Relaxed point defects in Zn5I2O12 (Pn-3)

Each is one defect in a periodic cell, named by the atoms that it adds and removes. Nearby atoms may have rearranged, and its site needn't be the most stable one. Unless it was free, the lattice is the bulk crystal's, which may come from another functional.

O in place of one Zn atom (I8O49Zn19, charge +1, atomic moments summing to 0.9 μB), loosely relaxed in r2SCAN:
76
Lattice="7.5147 7.5147 0 7.5147 0 -7.5147 0 7.5147 -7.5147" pbc="T T T"
O 10.822 11.729 -13.062
Zn 13.469 13.156 -13.145
O 8.039 7.099 -12.935
O 13.101 11.493 -11.882
O 11.596 9.427 -11.753
O 7.032 9.231 -11.68
O 5.826 6.93 -11.635
Zn 3.87 7.446 -11.309
I 11.281 11.213 -11.316
Zn 7.57 3.75 -11.181
I 7.591 7.46 -11.189
Zn 11.247 7.459 -11.14
O 9.488 10.87 -10.857
O 11.052 12.992 -10.786
O 8.028 5.693 -10.721
O 9.319 7.985 -10.695
Zn 5.599 9.361 -9.76
Zn 9.548 13.217 -9.567
O 7.008 7.942 -9.478
O 11.612 10.703 -9.495
Zn 9.604 9.506 -9.386
O 6.872 3.459 -9.326
Zn 9.426 5.45 -9.295
O 4.139 8.019 -9.311
O 7.02 10.755 -9.293
O 11.737 7.937 -9.155
Zn 13.159 9.382 -8.969
O 8.026 13.326 -8.253
O 9.236 3.492 -8.189
O 9.213 11.08 -8.016
O 7.933 5.616 -7.914
O 3.196 5.867 -7.927
O 9.452 8.175 -7.891
O 10.685 5.83 -7.766
O 2.116 8.273 -7.703
I 7.435 3.833 -7.574
Zn 7.474 7.566 -7.571
Zn 3.792 3.865 -7.529
I 3.817 7.63 -7.475
Zn 3.775 11.244 -7.491
I 7.42 11.208 -7.548
I 11.163 7.619 -7.367
O 6.972 2.051 -7.275
O 5.734 11.922 -7.26
O 5.552 7.055 -7.152
O 5.701 4.334 -7.07
O 4.402 9.359 -7.013
O 11.683 9.4 -7.03
O 12.887 7.207 -6.78
O 7.127 9.554 -6.847
Zn 9.38 5.6 -5.889
O 7.859 11.956 -5.87
Zn 5.809 1.515 -5.752
O 8.026 4.109 -5.829
Zn 1.925 5.759 -5.739
O 3.489 7.032 -5.686
O 3.289 4.259 -5.551
Zn 5.361 5.675 -5.636
O 7.965 7.095 -5.57
O 10.582 7.246 -5.621
Zn 5.676 9.471 -5.423
O 4.333 1.952 -4.196
O 5.504 4.262 -4.167
O 5.737 7.016 -4.172
Zn 7.514 3.667 -3.911
O 7.067 9.165 -3.931
I 3.753 3.719 -3.802
I 7.533 7.356 -3.824
O 1.991 3.117 -3.478
O 8.013 5.595 -3.439
O 3.278 5.454 -3.238
O 9.191 7.763 -3.017
O 4.118 3.242 -1.997
Zn 2.145 1.882 -1.846
O 6.74 7.405 -1.816
O 7.482 7.069 -0.684

O in place of one Zn atom (I8O49Zn19, charge -1, atomic moments summing to 0.9 μB), loosely relaxed in r2SCAN:
76
Lattice="7.5147 7.5147 0 7.5147 0 -7.5147 0 7.5147 -7.5147" pbc="T T T"
Zn 13.024 13.138 -13.167
O 10.708 11.581 -13.056
O 7.964 7.093 -13.035
O 13.01 11.657 -11.781
O 5.709 7.021 -11.72
O 6.998 9.268 -11.675
O 11.732 9.482 -11.656
I 7.476 7.478 -11.279
I 11.207 11.279 -11.265
Zn 7.533 3.78 -11.247
Zn 7.549 11.311 -11.232
O 10.794 13.045 -10.99
O 7.946 5.724 -10.812
O 9.252 7.932 -10.817
O 9.487 10.73 -10.835
Zn 5.629 9.396 -9.672
Zn 13.161 9.391 -9.715
O 7.019 7.897 -9.505
O 11.77 10.9 -9.516
Zn 9.38 5.814 -9.376
Zn 9.268 9.361 -9.393
O 7.08 3.241 -9.285
O 11.745 8.003 -9.32
O 4.147 8.065 -9.302
O 7.157 10.622 -9.345
O 9.521 13.282 -8.783
O 3.244 5.734 -8.079
O 10.937 5.715 -8.12
O 9.278 3.353 -7.982
O 7.878 5.536 -8.04
O 9.524 7.83 -8.033
O 2.03 8.193 -7.835
O 9.339 10.616 -7.846
O 8.496 13.313 -7.784
I 11.328 7.456 -7.57
Zn 11.25 11.122 -7.555
Zn 7.549 0.123 -7.543
I 7.506 3.777 -7.527
Zn 11.239 3.786 -7.528
Zn 7.486 7.487 -7.484
I 3.773 7.655 -7.502
I 7.547 11.157 -7.483
O 5.466 6.941 -7.211
O 5.697 4.16 -7.09
O 13.113 6.997 -7.147
O 7.117 2.015 -6.982
O 11.707 9.201 -7.003
O 4.281 9.33 -6.997
O 7.097 9.435 -6.966
O 5.658 11.605 -6.956
O 7.898 4.282 -5.76
O 10.917 6.913 -5.802
O 3.317 7.027 -5.785
Zn 5.589 5.607 -5.676
O 7.97 11.707 -5.67
Zn 5.637 1.926 -5.638
O 3.319 4.193 -5.567
Zn 1.855 5.622 -5.623
O 8.048 7.172 -5.553
Zn 5.647 9.726 -5.562
Zn 9.382 5.624 -5.311
O 5.745 7.04 -4.286
O 4.229 1.988 -4.184
O 5.521 4.219 -4.216
O 6.974 9.299 -4.094
I 3.748 3.783 -3.773
Zn 3.766 7.52 -3.798
I 7.514 7.481 -3.772
Zn 11.195 7.49 -3.751
O 3.248 5.555 -3.384
O 7.988 5.735 -3.442
O 9.257 8.059 -3.362
O 2.001 3.295 -3.338
O 4.241 3.367 -2.011
O 7.029 7.867 -2.001
Zn 1.873 1.904 -1.906

O in place of one I atom (I7O49Zn20, charge +1, atomic moments summing to 1.8 μB), loosely relaxed in r2SCAN:
76
Lattice="7.5147 7.5147 0 7.5147 0 -7.5147 0 7.5147 -7.5147" pbc="T T T"
O 11.398 11.823 -13.222
Zn 13.401 13.11 -13.247
O 7.861 7.07 -13.018
O 12.479 11.328 -12.507
O 5.723 6.712 -11.582
O 6.824 9.167 -11.608
Zn 10.859 7.35 -11.277
Zn 3.869 7.504 -11.307
I 7.436 7.407 -11.217
O 10.39 13.331 -11.059
O 9.716 10.685 -10.959
O 8.097 5.681 -10.823
O 9.142 8.085 -10.846
O 10.946 11.193 -10.622
Zn 5.789 9.413 -9.616
O 6.974 7.8 -9.453
Zn 12.976 9.368 -9.464
O 11.324 10.539 -9.406
O 7.39 10.759 -9.411
Zn 9.45 13.427 -9.388
O 6.852 3.392 -9.269
Zn 9.405 5.463 -9.258
O 4.173 8.16 -9.253
Zn 9.339 9.468 -9.339
O 11.748 7.766 -9.239
O 9.285 3.409 -8.143
O 3.553 5.772 -8.124
O 1.967 7.842 -8.067
O 7.864 5.551 -7.968
O 9.466 7.979 -8.016
O 10.769 5.731 -7.81
O 8.222 13.059 -7.836
O 9.279 10.718 -7.677
Zn 14.986 7.567 -7.563
I 7.532 11.288 -7.569
I 7.527 3.775 -7.524
I 3.76 7.536 -7.496
I 11.231 7.535 -7.487
Zn 7.566 7.561 -7.468
O 5.831 11.975 -7.513
Zn 3.78 3.839 -7.426
O 11.761 9.344 -7.189
O 6.884 9.565 -7.189
O 7.21 2.018 -6.988
O 5.799 4.197 -6.918
O 5.529 7.227 -6.942
O 13.03 7.18 -6.901
O 3.958 9.316 -6.926
Zn 1.713 5.613 -5.784
O 3.175 6.981 -5.807
Zn 5.649 1.817 -5.748
O 8.19 4.192 -5.735
Zn 5.858 5.766 -5.657
O 10.673 7.268 -5.742
Zn 5.56 9.487 -5.695
O 7.653 11.785 -5.694
O 3.2 4.27 -5.511
O 7.779 6.922 -5.446
Zn 9.6 5.574 -5.339
O 7.236 9.355 -4.374
O 4.233 2.054 -4.33
O 5.545 4.384 -4.245
O 4.881 8.523 -4.055
O 5.642 7.245 -4.012
I 3.805 3.797 -3.811
Zn 7.5 3.904 -3.827
I 7.588 7.645 -3.701
Zn 0.195 3.677 -3.646
O 9.333 8.042 -3.353
O 2.092 3.248 -3.281
O 3.335 5.489 -3.168
O 7.718 5.89 -3.089
O 4.373 3.305 -2.073
O 7.105 8.207 -1.981
Zn 2.19 1.844 -1.852
Zn 3.881 3.774 -0.174

O in place of one I atom (I7O49Zn20, charge +3), loosely relaxed in r2SCAN:
76
Lattice="7.5147 7.5147 0 7.5147 0 -7.5147 0 7.5147 -7.5147" pbc="T T T"
O 8.017 7.128 -13.072
Zn 13.228 13.084 -13.104
O 10.611 11.751 -12.888
O 13.313 11.434 -12.116
O 7.058 9.261 -11.76
O 5.831 6.915 -11.653
O 10.666 11.395 -11.582
I 7.622 7.518 -11.272
O 12.149 9.214 -11.348
Zn 3.794 7.389 -11.14
O 9.501 10.874 -11.147
O 8.15 5.747 -10.906
O 9.365 8.072 -10.831
O 10.932 13.045 -10.561
Zn 13.056 9.442 -9.613
O 7.077 7.943 -9.533
Zn 5.665 9.356 -9.456
Zn 9.77 9.45 -9.462
O 6.894 3.369 -9.392
O 6.915 10.934 -9.435
Zn 9.382 5.473 -9.347
Zn 9.477 12.988 -9.34
O 11.461 10.412 -9.158
O 11.886 7.721 -9.12
O 4.228 7.987 -9.145
O 9.187 10.998 -8.208
O 7.864 13.164 -8.167
O 9.169 3.394 -8.066
O 7.821 5.571 -8.085
O 9.529 8.03 -7.945
O 10.661 5.678 -7.787
O 3.173 5.8 -7.757
O 2.005 8.107 -7.82
I 7.399 11.385 -7.687
Zn 7.492 0.068 -7.553
I 7.357 3.808 -7.632
Zn 7.514 7.617 -7.549
I 11.224 7.465 -7.405
I 3.759 7.591 -7.368
Zn 11.234 11.176 -7.409
O 5.649 11.946 -7.255
O 5.607 4.322 -7.183
O 6.912 9.65 -7.168
O 6.944 2.046 -7.127
O 5.532 7.146 -6.964
O 11.619 9.234 -6.861
O 13.03 7.114 -6.839
O 4.143 9.377 -6.828
O 7.916 11.874 -5.924
O 7.777 4.318 -5.842
Zn 5.79 5.637 -5.68
Zn 1.896 5.684 -5.726
Zn 9.275 5.653 -5.733
Zn 5.644 1.709 -5.618
O 10.787 6.981 -5.636
O 3.329 7.083 -5.599
O 7.979 7.086 -5.589
O 3.152 4.122 -5.525
Zn 5.611 9.64 -5.505
O 7.251 9.226 -4.39
O 5.454 4.139 -4.329
O 4.215 1.895 -4.175
O 5.881 6.853 -4.095
Zn 7.41 3.793 -3.856
Zn 7.576 11.264 -3.851
I 3.722 3.689 -3.782
I 7.615 7.515 -3.778
Zn 3.913 7.383 -3.648
O 8.175 5.718 -3.416
O 1.941 3.26 -3.315
O 9.366 7.978 -3.26
O 3.357 5.451 -3.221
O 4.133 3.192 -2.006
O 7.108 8.08 -2.044
Zn 1.895 1.87 -1.838
Zn 3.758 3.727 -0.09

O in place of one I atom (I7O49Zn20, charge -1), loosely relaxed in r2SCAN:
76
Lattice="7.5147 7.5147 0 7.5147 0 -7.5147 0 7.5147 -7.5147" pbc="T T T"
O 11.51 11.764 -13.337
Zn 12.881 13.139 -13.225
O 7.847 6.977 -13.061
O 14.102 11.628 -12.554
O 6.858 9.203 -11.681
O 5.664 6.841 -11.625
O 11.937 9.367 -11.42
I 7.413 7.43 -11.285
O 9.184 8.036 -10.954
O 10.576 13.259 -11.046
Zn 7.648 3.684 -10.936
O 8.016 5.725 -10.763
O 11.069 11.175 -10.657
O 9.725 10.924 -10.421
Zn 13.038 9.403 -9.763
Zn 5.698 9.366 -9.605
O 7.007 7.856 -9.502
O 7.351 10.667 -9.492
O 11.792 11.119 -9.493
Zn 9.465 13.395 -9.488
Zn 9.337 9.266 -9.397
Zn 9.337 5.874 -9.289
O 4.098 8.14 -9.286
O 11.501 8.165 -9.252
O 6.944 3.252 -9.177
O 3.483 5.76 -8.099
O 10.906 5.847 -8.098
O 9.331 3.263 -8.039
O 1.951 7.834 -7.974
O 9.341 7.841 -8.008
O 7.916 5.462 -7.913
O 8.326 12.959 -7.836
O 9.262 10.555 -7.738
I 7.538 11.219 -7.705
Zn 14.945 7.508 -7.554
O 5.929 12.031 -7.598
I 7.613 3.698 -7.454
Zn 3.692 3.814 -7.467
I 3.771 7.524 -7.497
I 11.196 7.59 -7.497
Zn 7.477 7.637 -7.299
O 6.773 9.593 -7.193
O 5.536 7.074 -7.111
O 12.968 7.181 -7.007
O 4.011 9.275 -6.968
O 11.597 9.366 -7.008
O 7.213 1.952 -6.927
O 5.846 4.104 -6.868
Zn 1.772 5.648 -5.813
O 3.264 6.968 -5.782
O 10.66 7.112 -5.792
Zn 5.6 2.046 -5.714
O 8.262 4.078 -5.666
Zn 5.806 5.733 -5.665
O 7.897 11.511 -5.731
O 3.138 4.195 -5.531
Zn 5.185 10.056 -5.512
O 7.789 6.861 -5.443
Zn 9.88 5.213 -5.276
O 5.473 4.213 -4.303
O 4.159 2.011 -4.248
O 7.094 9.226 -4.195
O 5.63 6.957 -4.095
Zn 3.7 7.539 -3.859
I 3.719 3.798 -3.784
Zn 7.442 3.865 -3.846
Zn 11.219 7.563 -3.824
I 7.389 7.471 -3.708
O 2.028 3.195 -3.26
O 3.256 5.525 -3.29
O 9.18 7.88 -3.225
O 7.76 5.716 -3.1
O 4.337 3.348 -2.053
O 6.888 7.937 -1.939
Zn 2.103 1.765 -1.849
Zn 3.825 3.873 -0.189

O in place of one I atom (I7O49Zn20, charge -3, atomic moments summing to 1.8 μB), loosely relaxed in r2SCAN:
76
Lattice="7.5147 7.5147 0 7.5147 0 -7.5147 0 7.5147 -7.5147" pbc="T T T"
O 10.517 11.498 -13.112
O 8.068 7.15 -13.035
O 10.077 10.42 -12.369
Zn 12.461 13.029 -12.411
O 7.151 9.327 -11.759
O 13.298 11.435 -11.847
O 5.806 7.193 -11.716
O 12.121 9.118 -11.502
I 7.624 7.572 -11.267
O 9.445 10.839 -11.251
O 10.935 13.237 -11.052
Zn 3.734 7.625 -11.008
O 7.994 5.796 -10.816
O 9.382 8.047 -10.8
Zn 12.832 10.438 -10.216
O 7.128 8 -9.504
Zn 10.193 12.447 -9.503
Zn 9.336 5.483 -9.368
Zn 9.9 9.348 -9.365
O 6.742 11.087 -9.383
O 6.994 3.391 -9.31
O 11.681 7.95 -9.209
O 11.286 10.777 -9.213
O 4.344 7.935 -9.122
Zn 5.715 9.378 -9.138
O 9.076 10.942 -8.328
O 10.841 5.677 -8.062
O 9.186 3.353 -7.992
O 7.864 5.565 -8.014
O 7.887 13.168 -7.997
O 2.033 8.095 -7.852
O 3.254 5.791 -7.777
O 9.534 7.97 -7.85
I 7.392 11.435 -7.658
Zn 14.95 7.536 -7.57
I 7.411 3.804 -7.527
I 11.312 7.414 -7.488
Zn 7.594 7.578 -7.473
I 3.768 7.582 -7.378
Zn 3.852 3.51 -7.293
O 6.944 9.594 -7.269
O 5.669 4.333 -7.135
O 7.036 2.044 -7.011
O 13.077 7.065 -7.036
O 5.663 11.779 -7.018
O 5.55 7.142 -6.943
O 4.191 9.371 -6.947
O 11.615 9.131 -6.795
Zn 1.893 5.678 -6.006
O 8.148 11.643 -5.962
O 10.939 6.785 -5.753
O 7.799 4.329 -5.737
Zn 5.668 1.461 -5.582
Zn 5.936 5.678 -5.627
O 3.291 7.121 -5.639
Zn 5.655 9.813 -5.597
O 3.212 4.129 -5.508
O 7.984 7.028 -5.514
Zn 9.441 5.647 -4.998
O 7.198 9.245 -4.36
O 5.455 4.216 -4.255
O 4.195 1.953 -4.179
Zn 7.7 11.337 -4.05
O 5.85 6.907 -4.019
I 3.728 3.71 -3.754
Zn 7.348 3.792 -3.737
I 7.593 7.547 -3.726
Zn 3.892 7.327 -3.637
O 9.337 8.136 -3.416
O 1.933 3.347 -3.258
O 3.318 5.466 -3.258
O 8.138 5.754 -3.328
O 4.142 3.215 -1.991
O 7.247 8.11 -1.994
Zn 1.552 1.857 -1.836
Zn 3.745 3.777 -0.102

O in place of one I atom (I7O49Zn20, charge -5), loosely relaxed in r2SCAN:
76
Lattice="7.5147 7.5147 0 7.5147 0 -7.5147 0 7.5147 -7.5147" pbc="T T T"
O 10.592 11.576 -13.134
O 8.02 7.057 -13.017
O 9.827 10.43 -12.625
Zn 12.336 12.919 -12.258
O 7.137 9.245 -11.787
O 13.348 11.418 -11.815
O 5.756 7.123 -11.678
O 11.868 9.197 -11.375
I 7.557 7.498 -11.25
O 9.399 10.788 -11.293
Zn 3.687 7.661 -11.01
O 10.868 13.294 -10.995
O 7.932 5.737 -10.756
O 9.343 7.853 -10.738
Zn 12.927 10.331 -10.172
Zn 10.304 9.476 -9.991
O 7.071 7.971 -9.499
Zn 10.091 12.428 -9.5
Zn 9.403 5.987 -9.357
O 6.722 11.111 -9.382
O 7.128 3.303 -9.315
O 11.74 8.014 -9.161
O 11.392 10.921 -9.196
O 4.345 7.928 -9.111
Zn 5.701 9.397 -9.106
O 9.084 10.917 -8.385
O 10.984 5.714 -8.117
O 7.916 5.575 -8.017
O 9.219 3.322 -7.904
O 9.514 7.809 -7.932
O 2.019 8.103 -7.874
O 7.94 13.151 -7.939
O 3.24 5.805 -7.776
I 7.42 11.387 -7.658
Zn 11.244 3.827 -7.552
Zn 14.983 7.543 -7.553
I 7.459 3.824 -7.53
I 11.3 7.452 -7.468
I 3.753 7.586 -7.377
Zn 7.575 7.615 -7.416
Zn 3.816 3.519 -7.307
O 6.916 9.571 -7.287
O 5.691 4.336 -7.231
O 7.032 2.075 -6.996
O 13.097 7.241 -6.97
O 4.202 9.366 -6.952
O 5.724 11.817 -7.019
O 5.529 7.115 -6.906
O 11.47 9.168 -6.729
Zn 1.888 5.655 -6.055
O 8.229 11.545 -5.973
O 7.734 4.4 -5.732
O 10.952 6.785 -5.746
Zn 5.638 1.434 -5.611
Zn 5.92 5.584 -5.647
O 3.238 7.143 -5.649
O 3.285 4.18 -5.502
O 8.092 7.075 -5.499
Zn 5.416 9.793 -5.408
Zn 9.439 5.589 -5.023
O 7.11 9.197 -4.343
O 5.495 4.159 -4.23
O 4.228 1.954 -4.146
O 5.918 6.781 -4.056
Zn 7.725 11.35 -4.06
I 3.748 3.724 -3.729
Zn 7.434 3.731 -3.723
Zn 4.031 7.331 -3.72
I 7.595 7.521 -3.726
O 9.303 8.19 -3.357
O 1.966 3.318 -3.331
O 3.355 5.494 -3.263
O 8.181 5.764 -3.304
O 4.118 3.222 -1.956
O 7.186 8.049 -1.992
Zn 1.469 1.94 -1.836

O in place of one I atom (I7O49Zn20, charge +2, atomic moments summing to 2.6 μB), loosely relaxed in r2SCAN:
76
Lattice="7.5147 7.5147 0 7.5147 0 -7.5147 0 7.5147 -7.5147" pbc="T T T"
Zn 13.485 13.147 -13.251
O 11.177 11.61 -13.176
O 7.846 7.056 -13.021
O 12.379 11.412 -12.596
O 5.734 6.706 -11.564
O 6.81 9.166 -11.608
Zn 10.885 7.353 -11.265
Zn 3.931 7.594 -11.349
I 7.45 7.42 -11.215
O 10.344 13.432 -11.09
O 9.16 8.13 -10.889
O 9.722 10.758 -10.88
O 8.114 5.697 -10.814
O 10.914 11.24 -10.486
Zn 5.793 9.401 -9.594
O 7.016 7.821 -9.447
Zn 13.019 9.35 -9.418
O 11.333 10.512 -9.371
O 7.39 10.767 -9.418
O 6.844 3.395 -9.266
O 11.779 7.749 -9.258
O 4.182 8.141 -9.268
Zn 9.266 9.42 -9.313
Zn 9.427 13.483 -9.344
Zn 9.406 5.483 -9.231
O 9.282 3.409 -8.15
O 3.551 5.75 -8.141
O 1.976 7.831 -8.071
O 9.485 7.927 -8.029
O 7.865 5.545 -7.947
O 10.799 5.708 -7.786
O 8.21 13.053 -7.814
O 9.272 10.695 -7.68
Zn 14.998 7.575 -7.561
I 7.531 11.286 -7.567
I 7.53 3.766 -7.515
I 3.776 7.516 -7.503
I 11.263 7.526 -7.505
Zn 7.57 7.554 -7.462
O 5.816 11.965 -7.493
Zn 3.756 3.827 -7.381
O 11.783 9.337 -7.222
O 6.879 9.561 -7.202
O 7.227 2.005 -6.995
O 5.545 7.203 -6.966
O 5.797 4.164 -6.9
O 13.053 7.176 -6.922
O 3.98 9.296 -6.946
Zn 5.662 1.861 -5.767
Zn 1.711 5.619 -5.767
O 3.197 6.971 -5.811
O 10.711 7.264 -5.754
O 8.191 4.172 -5.72
Zn 5.828 5.761 -5.675
Zn 5.571 9.5 -5.702
O 7.631 11.774 -5.683
O 3.172 4.276 -5.502
O 7.788 6.908 -5.455
Zn 9.56 5.623 -5.441
O 4.239 2.08 -4.368
O 7.275 9.346 -4.391
O 5.514 4.424 -4.245
O 5.643 7.284 -4.032
O 4.895 8.573 -4.05
I 3.79 3.803 -3.809
Zn 7.417 3.938 -3.826
I 7.595 7.636 -3.715
Zn 0.207 3.672 -3.624
O 9.364 7.977 -3.366
O 2.093 3.21 -3.284
O 3.311 5.486 -3.155
O 7.724 5.885 -3.084
O 4.382 3.292 -2.089
O 7.15 8.213 -1.992
Zn 2.189 1.825 -1.852
Zn 3.889 3.753 -0.209

O in place of one I atom (I7O49Zn20, charge -2, atomic moments summing to 2.6 μB), loosely relaxed in r2SCAN:
76
Lattice="7.5147 7.5147 0 7.5147 0 -7.5147 0 7.5147 -7.5147" pbc="T T T"
O 10.524 11.494 -13.099
O 8.046 7.115 -13.035
Zn 12.888 13.114 -12.964
O 10.075 10.399 -12.37
O 13.245 11.516 -11.925
O 7.145 9.297 -11.776
O 5.812 7.114 -11.694
O 12.147 9.154 -11.441
I 7.626 7.552 -11.252
O 9.431 10.805 -11.258
Zn 3.863 7.583 -11.077
O 10.743 13.249 -10.87
O 8.028 5.778 -10.819
O 9.383 8.042 -10.797
Zn 12.73 10.64 -10.256
O 7.12 7.999 -9.5
O 6.931 3.437 -9.351
Zn 9.915 9.349 -9.381
O 6.791 11.024 -9.388
Zn 9.339 5.431 -9.344
Zn 9.834 12.516 -9.323
O 11.686 7.954 -9.169
Zn 5.684 9.366 -9.164
O 11.192 10.878 -9.241
O 4.329 7.912 -9.107
O 9.076 10.866 -8.224
O 9.16 3.39 -8.066
O 7.925 13.125 -8.104
O 7.833 5.578 -8.026
O 10.819 5.679 -8.003
O 9.52 7.979 -7.814
O 2.037 8.112 -7.82
O 3.226 5.795 -7.71
I 7.388 11.406 -7.653
I 7.378 3.814 -7.567
I 11.281 7.424 -7.457
Zn 7.565 7.569 -7.473
Zn 3.815 3.53 -7.308
I 3.767 7.582 -7.349
O 6.893 9.608 -7.224
O 7.043 2.045 -7.058
O 5.64 4.316 -7.134
O 5.649 11.857 -7.101
O 13.094 7.07 -6.994
O 5.552 7.134 -6.921
O 4.19 9.371 -6.924
O 11.61 9.139 -6.782
Zn 1.93 5.68 -5.892
O 8.066 11.731 -5.943
O 7.782 4.323 -5.768
O 10.992 6.751 -5.694
Zn 5.697 1.537 -5.62
Zn 5.92 5.668 -5.614
O 3.31 7.141 -5.594
O 3.197 4.111 -5.49
O 8.016 7.027 -5.526
Zn 5.65 9.773 -5.549
Zn 9.414 5.6 -5.106
O 7.259 9.252 -4.365
O 4.259 1.952 -4.164
O 5.456 4.234 -4.24
O 5.901 6.911 -3.996
Zn 7.663 11.323 -4.001
Zn 7.349 3.766 -3.768
I 3.735 3.702 -3.742
I 7.641 7.549 -3.74
Zn 3.917 7.343 -3.612
O 8.175 5.719 -3.364
O 9.426 8.051 -3.429
O 1.947 3.293 -3.277
O 3.321 5.459 -3.232
O 4.145 3.21 -1.973
O 7.342 8.114 -1.997
Zn 1.625 1.822 -1.85
Zn 3.69 3.735 -0.082
Zn 7.495 7.522 -0.06

O in place of one I atom (I7O49Zn20, charge -4, atomic moments summing to 0.9 μB), loosely relaxed in r2SCAN:
76
Lattice="7.5147 7.5147 0 7.5147 0 -7.5147 0 7.5147 -7.5147" pbc="T T T"
O 10.595 11.527 -13.057
O 8.037 7.093 -13.024
O 10.084 10.394 -12.347
Zn 12.39 12.985 -12.317
O 7.163 9.304 -11.797
O 13.334 11.45 -11.819
O 5.773 7.195 -11.709
O 11.916 9.211 -11.578
I 7.58 7.558 -11.267
O 9.445 10.825 -11.159
Zn 3.681 7.678 -11.02
O 10.895 13.304 -11.042
O 7.938 5.798 -10.756
O 9.365 7.948 -10.776
Zn 12.852 10.335 -10.238
O 7.111 8.034 -9.507
Zn 9.972 9.378 -9.479
Zn 10.196 12.398 -9.54
Zn 9.394 5.915 -9.366
O 6.758 11.089 -9.362
O 7.089 3.313 -9.315
O 11.733 8.001 -9.216
O 11.347 10.804 -9.19
O 4.367 7.911 -9.141
Zn 5.682 9.407 -9.124
O 9.091 10.879 -8.308
O 10.965 5.686 -8.13
O 7.927 5.564 -8.012
O 9.528 7.842 -7.993
O 9.21 3.293 -7.902
O 2.021 8.071 -7.913
O 7.949 13.129 -7.923
O 3.265 5.78 -7.811
Zn 11.213 3.786 -7.574
I 7.409 11.385 -7.629
I 7.452 3.811 -7.529
I 11.338 7.42 -7.505
Zn 15.009 7.543 -7.546
I 3.757 7.573 -7.412
Zn 7.562 7.59 -7.439
Zn 3.858 3.523 -7.293
O 5.7 4.351 -7.201
O 6.912 9.561 -7.241
O 7.014 2.062 -7.006
O 13.109 7.171 -7.013
O 4.178 9.362 -6.997
O 5.693 11.786 -7.01
O 5.532 7.127 -6.919
O 11.508 9.134 -6.772
Zn 1.884 5.646 -6.068
O 8.186 11.561 -5.937
O 10.938 6.762 -5.794
O 7.788 4.356 -5.731
O 3.235 7.12 -5.687
Zn 5.637 1.455 -5.601
Zn 5.92 5.621 -5.634
Zn 5.567 9.834 -5.551
O 3.262 4.165 -5.517
O 8.038 7.062 -5.505
Zn 9.43 5.611 -5.019
O 7.09 9.212 -4.289
O 4.206 1.967 -4.175
O 5.482 4.179 -4.243
Zn 0.191 3.877 -3.998
O 5.874 6.814 -4.026
I 3.734 3.735 -3.746
Zn 7.409 3.77 -3.722
Zn 3.94 7.383 -3.739
I 7.574 7.517 -3.716
O 9.291 8.175 -3.381
O 1.954 3.33 -3.312
O 3.326 5.505 -3.289
O 8.165 5.751 -3.315
O 4.139 3.241 -1.98
O 7.194 8.038 -1.977
Zn 1.447 1.923 -1.853

Zn in place of one O atom (I8O47Zn21, charge +2), loosely relaxed in r2SCAN:
76
Lattice="7.5147 7.5147 0 7.5147 0 -7.5147 0 7.5147 -7.5147" pbc="T T T"
Zn 9.77 9.017 -13.321
O 10.98 11.939 -13.192
Zn 12.883 13.064 -13.062
O 8.254 7.5 -12.987
O 11.426 9.453 -12.142
O 5.844 7.212 -11.925
O 6.882 9.455 -11.476
O 12.897 11.726 -11.502
I 11.077 11.335 -11.322
Zn 14.974 11.264 -11.259
Zn 11.348 7.557 -11.221
I 7.536 7.694 -11.195
O 8.005 5.915 -10.854
O 9.296 8.398 -10.876
O 10.65 13.156 -10.839
O 4.415 7.843 -9.491
Zn 5.645 9.447 -9.484
O 11.519 10.568 -9.483
Zn 9.349 5.529 -9.424
O 7.094 7.957 -9.419
Zn 13.17 9.466 -9.375
O 11.818 7.921 -9.301
Zn 9.388 13.352 -9.261
Zn 9.729 9.439 -9.249
O 7.05 10.869 -9.151
O 7.261 3.206 -9.093
O 2.112 7.751 -8.258
O 3.554 5.63 -8.087
O 10.878 5.696 -8.134
O 9.537 7.882 -8.047
O 9.333 10.867 -7.953
I 3.937 7.408 -7.752
O 8.009 13.06 -7.819
O 8.266 5.294 -7.711
I 11.305 7.431 -7.569
Zn 14.891 7.418 -7.48
Zn 7.614 7.61 -7.473
O 9.321 2.816 -7.429
Zn 3.832 3.698 -7.438
I 7.584 11.27 -7.391
I 7.563 3.598 -7.256
O 4.283 9.23 -7.331
O 13.016 6.853 -7.089
O 5.653 7.037 -7.132
O 11.772 9.182 -7.065
O 5.84 4.22 -7.004
O 6.98 1.865 -6.858
O 7.273 9.505 -6.861
O 5.776 11.551 -6.876
O 3.29 7.182 -5.96
Zn 9.34 5.63 -5.784
O 10.753 7.061 -5.815
Zn 5.783 5.724 -5.655
Zn 5.578 9.577 -5.746
O 3.158 4.15 -5.554
O 7.978 11.818 -5.616
Zn 5.513 1.649 -5.486
O 8.037 4.034 -5.469
Zn 1.89 5.735 -5.49
O 7.801 6.946 -5.492
O 5.406 4.286 -4.29
O 4.017 2.026 -4.211
O 5.695 6.979 -4.08
O 6.777 9.312 -4.088
I 3.671 3.813 -3.791
Zn 11.095 7.551 -3.819
I 7.43 7.544 -3.72
Zn 7.19 3.988 -3.539
O 3.171 5.638 -3.49
O 9.158 8.176 -3.505
O 7.909 5.817 -3.13
O 1.916 3.486 -3.049
O 4.285 3.435 -2.056
O 7.128 8.048 -1.907
Zn 1.572 1.863 -1.842
Zn 3.836 3.797 -0.117
